Relaxed structures: amorphous SiO2/HfO2 with an oxide layer of 75% Tb and 25% Te

Each slab has the added oxide between SiO2 below and HfO2 above. Learned potentials melted, quenched and relaxed it. DFT then relaxed only its middle, for up to 12 steps.

A slab (Hf24O109Si24Tb6Te2), relaxed in r2SCAN:
165
Lattice="10.5 0 0 0 10.5 0 0 0 29" pbc="T T F"
O 4.976 3.59 5.199
O 7.311 4.863 5.25
O 5.118 6.359 5.259
O 6.064 8.851 5.311
O 5.819 0.955 5.4
O 8.28 0.032 5.531
O 8.697 2.614 5.505
O 0.345 1.408 5.577
O 3.318 1.573 5.677
Si 5.746 4.946 5.715
O 3.46 8.271 5.914
Si 6.719 10.214 5.936
Si 4.845 2.131 5.951
O 9.864 5.05 6.008
Si 5.002 7.804 5.988
Si 9.296 1.217 6.081
Si 8.514 4.124 6.062
Si 1.825 1.175 6.255
O 1.703 10.051 6.26
O 1.164 7.209 6.466
Si 2.095 8.552 6.74
Si 0.31 5.913 7.04
O 5.679 4.941 7.348
O 1.847 2.175 7.543
O 5.481 2.404 7.461
O 7.958 3.794 7.559
O 5.318 7.782 7.588
O 6.62 9.999 7.573
O 9.252 0.925 7.71
O 1.253 4.799 7.772
Si 6.4 3.652 8.032
O 9.771 6.56 8.065
O 2.117 8.838 8.339
Si 1.799 3.466 8.521
Si 5.643 9.071 8.522
O 8.858 8.914 8.739
O 4.357 10.012 8.84
Si 9.034 0.032 9.062
Si 9.221 7.431 9.281
Si 2.888 9.732 9.397
O 0.721 2.768 9.592
O 6.406 3.681 9.614
O 2.435 0.75 9.709
O 2.797 4.15 9.686
O 10.428 0.21 9.926
O 7.803 0.516 9.935
O 7.925 6.638 9.857
O 6.086 8.561 9.961
Si 0.992 1.355 10.359
O 10.345 7.356 10.475
O 2.885 9.007 10.827
Si 6.498 3.759 11.233
Si 2.367 4.814 11.151
O 2.742 6.394 11.317
Si 7.571 6.405 11.428
O 0.739 4.9 11.456
O 6.35 5.349 11.604
Si 5.903 8.645 11.575
O 5.479 2.56 11.695
Si 10.445 6.348 11.759
Tb 7.344 1.098 11.893
Tb 3.762 1.156 11.872
O 1.538 1.514 11.859
O 7.886 3.281 11.909
Si 3.163 7.844 11.938
O 5.553 10.168 11.984
O 8.934 5.819 12.097
O 4.747 7.666 12.103
O 7.252 7.871 12.096
O 9.487 1.353 12.33
O 3.109 3.882 12.267
O 0.568 7.08 13.005
O 2.657 8.649 13.252
Tb 9.809 3.371 13.379
Te 9.936 10.293 13.402
Si 2.988 3.359 13.832
O 8.046 10.339 13.808
O 3.492 1.798 13.93
O 1.466 3.622 14.333
O 10.321 1.13 14.699
O 9.591 5.257 14.735
O 3.901 4.187 14.896
Si 3.019 8.836 14.856
O 4.536 9.394 14.957
Tb 0.384 7.03 15.124
O 8.529 2.956 15.204
O 10.258 9.118 15.223
O 5.779 2.095 15.463
O 2.302 10.226 15.492
O 2.465 7.526 15.589
Tb 7.735 0.977 15.715
Hf 4.319 0.665 15.947
O 6.91 5.109 16.319
Hf 0.525 0.187 16.43
Hf 5.313 3.838 16.405
Hf 8.869 4.512 16.379
Tb 2.106 4.087 16.519
O 6.036 0.011 16.91
O 0.736 2.168 17.064
O 3.675 2.404 17.062
O 0.334 5.358 17.063
O 9.088 0.063 17.2
O 3.951 5.135 17.329
Te 7.035 7.19 17.267
O 8.749 6.458 17.624
O 3.729 10.148 17.77
O 8.814 3.109 18.08
O 5.921 3.062 18.318
O 0.815 9.754 18.272
O 5.939 6.446 18.522
O 7.346 8.687 18.566
O 2.054 3.855 18.79
O 1.994 6.904 18.847
Hf 5.649 9.962 18.769
Hf 0.124 6.306 18.92
Hf 0.42 2.693 18.967
Hf 3.905 6.287 19.022
Hf 3.735 2.769 19.12
Hf 9.095 9.844 19.061
O 7.303 0.648 19.3
Hf 2.524 9.949 19.293
O 2.075 1.367 19.437
Hf 7.495 2.567 19.403
O 4.408 8.363 19.596
O 9.894 8.054 19.695
O 4.663 0.99 19.761
O 9.819 1.147 19.77
O 4.462 4.546 19.841
O 10.173 4.547 19.75
O 3.29 9.838 21.348
O 8.538 9.837 21.346
O 3.29 2.829 21.356
O 8.541 2.825 21.355
O 3.292 6.322 21.35
O 8.54 6.327 21.35
O 5.816 2.824 21.544
O 0.562 6.324 21.547
O 0.563 9.829 21.544
O 5.812 9.823 21.548
O 0.565 2.827 21.554
O 5.814 6.32 21.551
Hf 4.697 1.074 21.836
Hf 9.947 1.077 21.839
Hf 4.697 4.571 21.841
Hf 9.949 4.574 21.842
Hf 4.702 8.072 21.838
Hf 9.95 8.077 21.834
Hf 2.033 2.825 22.942
Hf 7.28 2.821 22.937
Hf 2.035 6.324 22.933
Hf 7.285 6.321 22.936
Hf 2.034 9.829 22.931
Hf 7.285 9.826 22.933
O 3.323 1.077 23.31
O 8.572 1.073 23.311
O 3.325 4.576 23.314
O 8.572 4.576 23.31
O 3.326 8.078 23.303
O 8.577 8.078 23.303
O 0.881 1.074 23.365
O 6.129 1.074 23.362
O 0.884 4.578 23.368
O 6.133 4.569 23.366
O 0.888 8.077 23.356
O 6.138 8.072 23.362

A slab (Hf24O109Si24Tb6Te2), relaxed in r2SCAN:
165
Lattice="10.5 0 0 0 10.5 0 0 0 30" pbc="T T F"
O 4.485 0.013 5.03
O 4.401 7.62 5.092
O 4.502 2.638 5.576
Si 3.951 9.093 5.629
O 2.312 8.982 5.67
O 3.802 5.15 5.772
Si 5.057 1.201 6.027
O 6.688 1.162 6.192
O 2.048 3.235 6.404
Si 3.596 3.694 6.42
Si 4.222 6.594 6.373
O 0.42 6.954 6.807
Si 1.615 8.083 6.879
O 10.227 4.294 7.029
O 8.996 0.065 7.079
O 5.656 6.439 7.115
O 4.698 9.013 7.092
O 8.428 6.353 7.305
O 2.917 7.122 7.288
Si 7.608 0.792 7.508
O 4.47 0.941 7.544
Si 0.862 3.185 7.504
Si 9.959 5.845 7.546
O 0.477 1.61 7.687
O 0.916 9.347 7.68
Si 10.395 0.1 7.941
O 4.059 3.789 7.968
Si 6.963 6.134 8.008
Si 5.059 10.08 8.24
O 6.933 4.547 8.298
O 8.03 2.126 8.379
O 6.671 10.283 8.407
O 1.39 3.783 8.931
Si 5.453 4.048 8.883
O 10.213 5.811 9.137
O 6.795 6.812 9.511
O 10.048 10.449 9.516
O 4.346 9.888 9.638
Si 7.903 2.58 9.915
O 6.215 2.959 9.902
Si 0.126 4.42 9.864
O 4.962 5.107 10.02
O 9.214 3.556 10.073
O 1.994 0.206 10.401
Si 3.561 0.161 10.845
Si 5.788 6.364 10.752
Si 0.53 10.114 10.771
O 4.801 7.565 11.113
O 0.587 8.529 11.105
O 7.819 1.585 11.186
O 4.179 1.553 11.282
O 0.738 4.785 11.277
Tb 5.127 3.385 11.934
O 10.4 0.363 12.047
O 3.259 4.259 12.004
O 3.653 9.658 12.131
O 6.29 5.745 12.181
O 1.307 2.474 12.259
Si 1.748 4.033 12.285
O 2.547 7.283 12.428
Si 3.96 8.091 12.412
Si 1.021 7.889 12.549
Si 7.83 1.616 12.842
Si 0.176 1.609 13.02
O 10.465 6.7 12.98
O 9.245 2.357 13.197
O 6.535 2.429 13.349
O 7.866 0.123 13.543
O 1.064 9.01 13.67
O 1.371 4.574 13.786
O 4.855 8.043 13.769
Te 3.197 1.004 14.22
Si 0.234 5.711 14.24
Hf 5.972 6.311 14.289
O 4.307 5.442 14.448
O 0.77 1.303 14.501
O 4.961 0.54 14.846
O 9.599 4.756 14.84
O 3.562 2.723 14.929
O 6.71 4.558 15.08
Si 7.956 0.028 15.179
O 7.952 6.828 15.23
O 1.043 6.485 15.389
O 8.009 1.55 15.707
Tb 5.882 2.574 15.711
Tb 2.748 4.738 15.664
O 2.791 10.323 15.671
Tb 1.1 8.786 15.754
O 9.176 9.622 15.823
O 6.725 9.664 15.858
Hf 4.624 9.285 16.075
Hf 8.233 5.007 16.258
O 5.691 7.426 16.383
Tb 10.359 1.839 16.457
O 3.151 7.848 16.523
Hf 7.754 8.084 16.764
O 4.613 4.793 17.14
O 1.714 2.827 17.376
O 0.967 0.152 17.549
O 7.074 3.533 17.453
O 9.71 3.923 17.465
O 10.416 8.098 17.607
O 4.669 2.171 17.803
O 2.1 5.689 17.79
Hf 4.229 6.628 17.819
O 8.044 6.337 17.863
O 4.478 9.825 17.992
O 9.073 1.244 18.241
O 8.067 9.087 18.529
Tb 2.925 1.062 18.601
Hf 0.982 4.183 18.644
Hf 9.958 9.881 18.64
Hf 5.354 3.746 18.767
Hf 1.274 7.328 18.819
Hf 8.433 3.021 18.94
O 5.763 7.374 18.985
O 3.133 7.844 19.195
O 4.259 5.275 19.684
O 7.144 4.577 19.792
O 0.575 5.869 19.912
Hf 7.366 6.545 19.905
O 10.102 3.273 19.98
Hf 4.687 8.843 19.987
O 0.649 8.87 20.04
O 2.134 3.54 20.144
Te 7.244 10.493 20.131
O 7.143 2.078 20.173
O 9.094 10.432 20.524
O 1.569 0.907 20.621
O 4.681 2.876 20.573
O 4.135 0.142 20.733
O 9.09 7.203 20.846
O 6.828 8.725 20.966
Hf 3.504 4.481 21.389
Hf 0.79 2.567 21.515
O 4.229 7.838 21.569
O 6.752 6.341 21.921
Hf 0.236 9.688 21.896
Hf 6.047 2.638 22.001
Hf 0.281 6.139 21.953
O 6.887 0.533 22.064
O 2.342 5.904 22.209
Hf 3.246 0.812 22.444
O 10.435 4.237 22.49
Hf 8.108 7.856 22.525
O 10.394 1.069 22.587
O 2.493 2.741 22.616
O 5.127 4.364 22.718
O 1.96 9.868 22.748
O 7.915 2.944 22.782
O 0.874 7.779 22.995
Hf 2.965 7.936 22.999
O 9.05 9.535 23.143
O 9.171 6.278 23.232
O 4.962 1.555 23.268
Hf 8.684 1.193 23.702
Hf 5.769 6.078 23.741
O 4.082 9.669 23.7
Hf 6.001 10.12 23.681
Hf 8.808 4.32 23.916
O 6.567 8.148 23.852
O 4.015 6.809 24.243
O 7.154 5.079 24.715
O 9.406 2.665 24.821
O 7.242 0.501 24.872

A slab (Hf24O109Si24Tb6Te2), relaxed in r2SCAN:
165
Lattice="10.5 0 0 0 10.5 0 0 0 30" pbc="T T F"
O 0.985 2.749 5.479
O 1.237 5.369 5.605
O 4.037 5.784 5.676
O 2.299 7.861 5.83
O 2.121 0.061 5.853
O 10.129 0.573 5.853
O 9.185 4.072 6.061
Si 1.067 1.28 6.188
O 7.373 2.01 6.241
Si 0.334 4.105 6.176
O 6.572 4.59 6.164
Si 2.515 6.272 6.153
O 6.233 7.219 6.224
O 8.583 8.67 6.158
Si 5.492 5.781 6.49
Si 7.741 3.559 6.692
Si 1.964 9.177 6.728
O 6.373 9.893 6.697
Si 9.562 9.841 6.766
Si 7.108 8.425 6.857
Si 7.122 0.737 7.256
O 0.416 9.106 7.278
O 8.574 0.166 7.783
O 1.441 1.63 7.757
O 0.587 4.054 7.776
O 2.531 6.176 7.771
O 5.068 5.57 8.051
O 2.905 9.26 8.054
O 7.752 3.458 8.348
O 3.155 3.699 8.321
O 7.347 8.009 8.416
O 6.284 1.317 8.512
Si 1.657 3.068 8.493
Si 3.575 5.255 8.605
Si 7.532 2.205 9.337
O 9.183 1.935 9.409
Si 2.704 9.236 9.645
O 1.12 2.838 10.027
Si 7.717 7.97 9.988
O 3.857 8.193 10.112
O 1.219 8.798 10.089
O 3.512 5.504 10.193
O 3.041 0.155 10.349
O 9.042 8.865 10.26
Si 10.028 2.912 10.381
O 9.685 4.492 10.479
O 8.016 6.474 10.573
O 6.433 8.536 10.8
O 7.192 2.381 10.888
Si 10.447 8.609 11.073
Si 9.298 5.809 11.332
Si 4.928 8.28 11.31
O 10.414 6.996 11.43
O 4.627 1.639 11.777
O 9.577 2.244 11.816
Si 3.922 5.503 11.772
Si 3.612 0.395 11.858
O 4.93 4.26 12.017
O 4.798 6.888 12.153
O 4.503 9.544 12.243
Si 7.89 2.057 12.389
O 0.016 9.536 12.389
O 7.851 0.458 12.748
Si 5.047 2.843 12.782
O 2.724 5.408 12.795
O 2.453 0.626 12.927
O 9.063 5.365 12.893
O 6.601 2.709 13.206
Tb 0.417 1.087 13.277
O 0.788 3.378 13.805
O 7.293 7.849 13.775
O 8.785 2.51 13.951
O 4.176 2.69 14.145
Te 9.173 7.716 14.264
Hf 7.13 9.98 14.302
Hf 9.74 4.293 14.502
Tb 2.578 4.409 14.695
O 5.345 9.715 14.95
Te 2.341 8.513 15.099
Tb 5.502 7.31 15.162
O 1.897 6.574 15.305
O 10.09 0.995 15.47
Si 8.689 1.819 15.459
O 4.64 5.353 15.478
O 9.196 6.249 15.451
O 8.577 9.063 15.474
O 7.321 1.012 15.626
Tb 4.423 1.221 15.923
O 2.563 10.43 15.949
O 0.638 8.64 15.976
O 8.812 3.248 16.243
O 0.527 4.457 16.177
O 3.721 8.05 16.358
O 3.59 3.248 16.622
Si 4.731 4.377 16.778
O 6.182 3.702 16.903
Tb 0.456 6.532 17.066
Tb 0.696 0.031 17.229
O 6.032 7.268 17.263
Hf 10.276 3.379 17.775
O 1.283 2.094 17.937
O 5.618 1.161 18.046
O 9.044 1.48 18.149
O 4.346 5.346 18.101
O 8.966 6.95 18.247
Hf 4.06 7.398 18.306
Hf 7.046 2.727 18.402
O 2.021 7.652 18.409
O 0.356 5.013 18.748
Hf 7.256 7.822 18.729
O 8.623 3.943 18.984
O 2.206 10.291 19.056
O 5.105 8.828 19.18
O 10.282 9.473 19.178
O 7.517 9.636 19.413
O 5.99 3.758 19.619
Hf 2.124 1.756 19.742
Hf 5.576 0.186 19.781
Hf 9.033 0.43 19.849
O 2.938 3.564 19.841
Hf 9.242 5.685 19.837
Hf 1.415 8.654 19.977
Hf 4.412 4.721 20.111
O 7.229 1.458 20.303
O 7.357 6.646 20.298
O 3.829 6.71 20.285
O 3.954 1.206 20.431
O 0.214 1.557 20.421
O 0.201 7.047 20.463
O 1.994 0.14 22.021
O 5.503 0.143 22.018
O 9.004 0.143 22.014
O 1.992 5.392 22.022
O 5.501 5.397 22.018
O 8.998 5.396 22.025
O 1.996 2.664 22.22
O 5.499 2.668 22.211
O 8.998 2.67 22.212
O 2.006 7.917 22.217
O 5.506 7.92 22.209
O 9.009 7.918 22.217
Hf 0.245 1.55 22.503
Hf 3.749 1.552 22.506
Hf 7.251 1.552 22.5
Hf 0.255 6.8 22.511
Hf 3.755 6.803 22.504
Hf 7.255 6.803 22.505
Hf 1.997 4.135 23.606
Hf 5.5 4.137 23.6
Hf 8.998 4.136 23.605
Hf 2.007 9.386 23.606
Hf 5.508 9.385 23.601
Hf 9.008 9.388 23.601
O 0.25 0.174 23.975
O 3.752 0.177 23.974
O 7.26 0.177 23.969
O 0.243 2.983 24.032
O 3.751 2.987 24.031
O 7.247 2.986 24.028
O 0.249 5.425 23.983
O 3.748 5.427 23.972
O 7.246 5.429 23.978
O 0.26 8.233 24.038
O 3.762 8.235 24.032
O 7.255 8.236 24.03

A slab (Hf24O109Si24Tb6Te2), relaxed in r2SCAN:
165
Lattice="10.5 0 0 0 10.5 0 0 0 29" pbc="T T F"
O 3.092 10.142 5.039
O 5.09 1.649 5.057
O 2.459 2.173 5.072
O 7.808 2.2 5.322
O 2.63 7.328 5.346
Si 3.602 1.123 5.542
O 10.441 2.784 5.637
O 6.095 4.151 5.583
O 2.141 4.635 5.73
O 9.418 0.23 5.8
Si 6.279 2.517 5.774
O 0.182 6.115 5.792
Si 3.26 8.761 5.889
Si 1.507 3.139 5.969
Si 9.194 1.832 6.098
Si 1.749 6.162 6.122
O 4.846 8.746 6.113
O 8.343 5.433 6.229
O 9.32 8.074 6.356
O 6.265 6.781 6.529
Si 6.777 5.261 6.574
Si 9.443 6.507 6.728
O 7.219 9.412 6.652
Si 8.832 9.543 6.753
Si 6.088 8.315 7.019
O 3.617 1.126 7.173
O 6.202 2.205 7.372
O 2.619 8.9 7.367
O 1.699 2.822 7.564
O 8.988 1.961 7.723
O 1.749 6.509 7.73
O 6.53 4.688 8.073
Si 3.077 2.262 8.2
O 4.138 3.494 8.3
O 9.324 9.931 8.251
O 9.465 6.393 8.36
Si 2.61 7.685 8.442
Si 5.746 3.326 8.45
O 5.972 8.357 8.652
O 3.969 6.852 8.755
Si 9.411 0.918 8.851
O 0.409 1.062 9.478
O 2.853 1.807 9.716
O 1.961 8.175 9.838
Si 9.55 5.825 9.888
O 6.168 3.246 10.018
O 0.227 4.794 10.159
O 8.7 0.99 10.342
O 8.184 5.061 10.341
Si 4.263 6.346 10.304
O 5.074 0.626 10.557
Tb 6.075 9.229 10.623
O 5.76 5.835 10.66
Si 6.757 4.543 10.833
O 3.183 5.326 10.833
O 9.71 7.123 10.871
Si 10.258 0.753 10.974
Si 3.613 1.033 10.998
Tb 1.827 3.679 10.955
O 4.184 7.853 11.134
Si 2.667 8.562 11.245
O 10.349 9.682 11.322
O 2.805 10.153 11.338
Si 9.41 8.418 11.771
O 7.873 8.826 11.784
O 0.341 1.798 11.994
O 3.139 2.084 12.122
O 6.87 4.04 12.379
O 1.943 8.004 12.558
O 1.299 3.919 13.189
O 5.858 10.123 13.222
O 9.955 8.165 13.315
Hf 1.687 1.627 13.698
Te 10.418 5.049 13.724
Si 0.98 8.653 13.732
O 1.14 10.227 13.84
Si 7.337 3.602 13.861
Te 7.438 0.081 13.963
O 8.97 3.803 14.009
O 6.96 2.007 14.223
O 3.248 1.584 14.755
O 6.538 4.428 14.964
O 1.356 7.914 15.105
O 0.499 2.182 15.194
O 0.532 5.345 15.462
O 6.832 10.192 15.768
Tb 4.922 1.38 15.878
O 3.796 6.607 16.004
O 3.929 9.864 16.226
O 6.483 6.897 16.348
O 4.33 3.484 16.376
Hf 5.345 5.147 16.404
O 9.399 0.391 16.471
Si 10.245 1.79 16.516
Hf 1.796 6.654 16.517
Hf 4.973 8.283 16.562
O 9.161 2.946 16.902
Hf 7.93 10.385 17.734
O 0.908 1.66 17.767
O 1.431 5.125 17.917
O 1.249 8.132 17.855
O 3.9 1.395 18.003
O 6.568 1.536 17.959
O 6.853 4.739 18.036
O 6.416 8.89 18.002
Tb 2.924 3.406 18.058
Tb 2.663 10.068 18.074
Tb 7.728 6.988 18.177
O 4.305 5.312 18.278
O 4.006 8.178 18.304
Hf 7.98 3.025 18.463
O 8.982 8.861 18.557
O 8.857 1.14 19.061
O 9.568 6.445 19.23
Hf 0.172 8.258 19.526
Hf 5.198 1.43 19.626
O 9.536 3.521 19.614
Hf 0.433 5.048 19.644
Hf 0.153 1.657 19.696
Hf 5.508 4.808 19.703
O 4.253 3.217 19.842
Hf 5.315 8.738 19.76
O 1.027 10.219 19.916
O 4.009 10.255 19.922
O 6.382 6.793 20.02
O 1.5 3.213 20.103
O 6.743 3.159 20.177
O 1.427 6.758 20.241
O 6.592 10.29 20.164
O 0.208 1.497 21.8
O 5.458 1.492 21.812
O 0.203 4.992 21.8
O 5.453 4.987 21.814
O 0.206 8.494 21.802
O 5.455 8.483 21.813
O 2.737 1.491 21.996
O 7.986 1.49 22.005
O 2.733 4.996 21.998
O 7.98 4.987 22.014
O 2.735 8.494 21.998
O 7.983 8.489 22.009
Hf 1.62 3.243 22.279
Hf 6.869 3.237 22.3
Hf 1.619 6.744 22.282
Hf 6.869 6.738 22.3
Hf 1.62 10.244 22.282
Hf 6.872 10.239 22.296
Hf 4.204 1.49 23.392
Hf 9.461 1.49 23.391
Hf 4.202 4.991 23.394
Hf 9.461 4.988 23.392
Hf 4.202 8.49 23.394
Hf 9.459 8.49 23.392
O 0.256 3.243 23.758
O 3.057 3.242 23.809
O 5.499 3.237 23.773
O 8.314 3.237 23.825
O 0.255 6.741 23.758
O 3.056 6.744 23.813
O 5.5 6.735 23.773
O 8.315 6.741 23.822
O 0.254 10.245 23.757
O 3.056 10.242 23.816
O 5.498 10.239 23.763
O 8.313 10.241 23.822

A slab (Hf24O109Si24Tb6Te2), relaxed in r2SCAN:
165
Lattice="10.5 0 0 0 10.5 0 0 0 30" pbc="T T F"
O 4.387 8.602 5.458
O 2.157 7.042 5.598
O 7.006 9.18 5.623
O 1.742 9.541 5.676
O 4.971 0.527 5.868
O 9.665 8.575 5.885
Si 2.89 8.423 6.033
Si 5.517 9.542 6.174
O 5.868 2.868 6.312
O 2.182 4.626 6.337
O 10.315 5.756 6.277
O 10.125 0.453 6.405
O 7.888 6.806 6.381
O 8.047 4.34 6.482
Si 8.16 8.385 6.456
Si 0.329 9.527 6.495
O 3.144 2.26 6.62
Si 1.388 6 6.575
Si 4.702 1.822 6.779
O 0.4 2.81 6.796
Si 8.85 5.644 6.946
Si 1.938 3.24 7.1
Si 7.188 3.207 7.204
Si 9.874 1.693 7.377
O 8.286 2.009 7.36
O 3.113 8.473 7.65
O 5.635 9.435 7.788
O 0.643 9.047 8.033
O 1.496 6.551 8.106
O 8.072 8.752 8.051
O 4.987 1.571 8.372
O 8.966 5.626 8.569
Si 1.843 8.073 8.574
O 1.97 3.516 8.685
O 6.578 3.609 8.674
O 10.328 1.296 8.862
Si 6.776 9.222 8.915
Si 5.519 2.673 9.499
O 6.08 7.947 9.643
O 4.154 3.443 9.956
Si 2.596 3.115 10.111
Si 9.115 5.711 10.173
O 1.961 7.975 10.186
O 7.294 10.117 10.174
Si 0.509 1.166 10.29
O 2.081 1.565 10.31
O 0.088 6.145 10.686
O 8.587 4.269 10.823
O 8.13 6.811 10.808
O 0.27 10.182 10.831
O 6.225 2.404 10.878
Si 6.536 7.166 10.958
O 10.19 2.17 11.258
O 5.622 5.967 11.325
O 2.047 3.899 11.4
Si 1.2 7.131 11.373
Si 7.294 9.772 11.771
Si 9.188 3.203 11.901
Tb 6.199 4.152 12.23
O 6.651 8.308 12.173
O 2.226 6.281 12.294
O 0.485 8.2 12.407
Si 10.441 9.764 12.364
O 6.433 0.369 12.524
O 8.776 9.553 12.468
Si 2.574 4.72 12.725
O 8.047 2.441 12.806
O 10.002 4.092 12.963
O 4.137 4.354 13
O 0.409 0.346 13.413
Si 6.958 1.445 13.611
O 7.761 5.287 13.811
O 5.809 2.582 13.911
O 1.872 4.258 14.095
Tb 8.294 7.668 14.186
Si 9.222 4.708 14.322
O 3.091 1.768 14.446
Tb 0.761 2.333 14.436
O 9.895 6.188 14.647
O 7.399 0.609 14.858
Te 4.248 3.108 15.01
O 10.194 8.632 15.156
O 9.525 3.542 15.354
Te 1.026 7.264 15.421
O 5.123 9.559 15.97
O 7.816 8.309 16.147
O 1.179 1.059 16.179
Tb 3.313 0.09 16.299
O 4.832 1.924 16.381
O 1.83 8.76 16.544
Hf 6.868 10.072 16.573
Hf 10.466 10.135 16.75
O 8.789 0.618 16.928
O 0.582 6.541 17.094
O 6.749 0.798 18.285
O 3.146 0.876 18.375
O 6.592 6.157 18.403
O 3.413 6.286 18.419
Tb 8.412 7.466 18.355
O 6.634 8.814 18.45
O 10.359 8.751 18.371
O 0.127 0.75 18.53
O 7.072 3.386 18.485
O 3.122 3.507 18.515
Hf 8.592 2.012 18.566
Tb 5.063 2.249 18.636
O 10.33 3.272 18.562
Hf 1.77 7.552 18.593
O 3.461 8.783 18.57
Hf 1.597 2.148 18.977
Hf 5.069 7.375 18.959
O 8.753 5.845 19.764
O 1.342 5.94 19.807
Hf 6.865 4.773 19.958
Hf 3.294 4.857 19.986
O 8.583 0.722 20.098
Hf 10.267 4.621 20.093
Hf 10.326 9.969 20.099
Hf 3.356 10.131 20.093
Hf 6.792 10.091 20.057
O 5.065 0.697 20.255
O 5.079 3.547 20.438
O 5.038 5.994 20.385
O 1.56 8.654 20.402
O 8.569 8.703 20.425
O 1.633 0.751 20.468
O 8.572 3.404 20.543
O 1.591 3.463 20.559
O 5.125 8.681 20.553
O 3.328 4.59 22.174
O 6.83 4.586 22.173
O 10.328 4.589 22.172
O 3.335 9.835 22.169
O 6.829 9.838 22.171
O 10.336 9.84 22.168
O 3.331 2.062 22.359
O 6.827 2.061 22.364
O 10.329 2.064 22.366
O 3.329 7.31 22.369
O 6.833 7.308 22.361
O 10.325 7.312 22.367
Hf 1.58 3.179 22.652
Hf 5.078 3.181 22.654
Hf 8.577 3.179 22.654
Hf 1.578 8.426 22.652
Hf 5.082 8.427 22.653
Hf 8.578 8.428 22.652
Hf 3.332 0.591 23.75
Hf 6.828 0.593 23.755
Hf 10.33 0.591 23.752
Hf 3.326 5.84 23.759
Hf 6.829 5.842 23.756
Hf 10.324 5.841 23.757
O 1.576 4.545 24.128
O 5.076 4.548 24.129
O 8.577 4.549 24.128
O 1.583 9.795 24.123
O 5.082 9.798 24.125
O 8.583 9.801 24.12
O 1.583 1.737 24.175
O 5.077 1.742 24.182
O 8.577 1.741 24.181
O 1.573 6.987 24.181
O 5.082 6.99 24.18
O 8.575 6.993 24.187
